Relaxed surfaces of Lu3Hg5Tl (P63/mcm)

Miller indices refer to the conventional cell with roughly a = 8.8 Å, c = 6.2 Å. A slab's termination, or an adsorbate's site, needn't be the most stable one. Unless it was free, the lattice is the bulk crystal's, which may come from another functional.

A (10-10) slab (10 Hg, 6 Lu and 2 Tl atoms), relaxed in RPBE with the first 6 atoms held:
18
Lattice="6.3843 0 0 0 9.0735 0 0 0 20.495" pbc="T T F"
Lu 4.788 2.994 10.203
Lu 1.596 6.079 10.203
Hg 0 0 10.256
Hg 3.192 0 10.256
Hg 1.596 3.034 10.272
Hg 4.788 6.039 10.272
Hg 4.788 1.615 7.232
Hg 1.596 7.459 7.232
Lu 1.596 1.362 7.824
Hg 0 4.537 7.776
Hg 3.192 4.537 7.776
Lu 4.788 7.712 7.824
Lu 1.596 1.34 12.704
Lu 4.788 7.733 12.704
Tl 0 4.537 13.1
Tl 3.192 4.537 13.1
Hg 4.788 1.614 13.289
Hg 1.596 7.46 13.289

A (10-10) slab with H added as an adsorbate (1 H, 10 Hg, 6 Lu and 2 Tl atoms), relaxed in RPBE with the first 12 atoms held:
19
Lattice="6.3843 0 0 0 9.0735 0 0 0 20.495" pbc="T T F"
Hg 4.788 1.615 5.982
Hg 1.596 7.459 5.982
Hg 0 4.537 6.526
Hg 3.192 4.537 6.526
Lu 1.596 1.362 6.574
Lu 4.788 7.712 6.574
Hg 0 0 9.006
Hg 3.192 0 9.006
Hg 1.596 3.034 9.022
Lu 4.788 2.994 8.953
Hg 4.788 6.039 9.022
Lu 1.596 6.079 8.953
Lu 0.926 1.445 11.574
Lu 5.439 7.637 11.574
Hg 4.081 1.545 11.68
Tl 0.018 4.548 11.698
Hg 2.281 7.544 11.686
Tl 3.217 4.553 12.607
H 6.364 0.01 12.782

A (10-10) slab with H added as an adsorbate (1 H, 10 Hg, 6 Lu and 2 Tl atoms), relaxed in RPBE with the first 12 atoms held:
19
Lattice="6.3843 0 0 0 9.0735 0 0 0 20.495" pbc="T T F"
Hg 4.788 1.614 5.956
Hg 1.596 7.46 5.956
Tl 0 4.537 6.145
Tl 3.192 4.537 6.145
Lu 1.596 1.34 6.541
Lu 4.788 7.733 6.541
Hg 0 0 8.989
Hg 3.192 0 8.989
Hg 1.596 3.034 8.973
Lu 4.788 2.994 9.042
Hg 4.788 6.039 8.973
Lu 1.596 6.079 9.042
Hg 6.318 4.603 11.426
Lu 5.139 7.745 11.517
Lu 0.724 1.486 11.592
Hg 3.147 4.77 11.566
Hg 3.862 1.652 11.789
Hg 1.967 7.708 11.838
H 5.964 0.15 12.738

A (10-10) slab with H added as an adsorbate (1 H, 10 Hg, 6 Lu and 2 Tl atoms), relaxed in RPBE with the first 12 atoms held:
19
Lattice="6.3843 0 0 0 9.0735 0 0 0 20.495" pbc="T T F"
Hg 4.788 1.614 5.956
Hg 1.596 7.46 5.956
Tl 0 4.537 6.145
Tl 3.192 4.537 6.145
Lu 1.596 1.34 6.541
Lu 4.788 7.733 6.541
Hg 0 0 8.989
Hg 3.192 0 8.989
Hg 1.596 3.034 8.973
Lu 4.788 2.994 9.042
Hg 4.788 6.039 8.973
Lu 1.596 6.079 9.042
Lu 1.823 1.403 11.438
Hg 3.133 4.475 11.45
Hg 6.368 4.333 11.461
Lu 4.078 7.553 11.577
Hg 4.968 1.386 11.864
Hg 1.094 7.593 12.25
H 5.65 7.186 12.902

A (10-10) slab (10 Hg, 6 Lu and 2 Tl atoms), relaxed in RPBE with the first 12 atoms held:
18
Lattice="6.3843 0 0 0 9.0735 0 0 0 20.495" pbc="T T F"
Hg 4.788 1.615 5.982
Hg 1.596 7.459 5.982
Hg 0 4.537 6.526
Hg 3.192 4.537 6.526
Lu 1.596 1.362 6.574
Lu 4.788 7.712 6.574
Hg 0 0 9.006
Hg 3.192 0 9.006
Hg 1.596 3.034 9.022
Lu 4.788 2.994 8.953
Hg 4.788 6.039 9.022
Lu 1.596 6.079 8.953
Lu 1.112 1.477 11.524
Lu 5.289 7.595 11.522
Tl 6.381 4.534 11.707
Hg 4.359 1.425 11.862
Hg 2.041 7.647 11.859
Tl 3.189 4.533 12.311
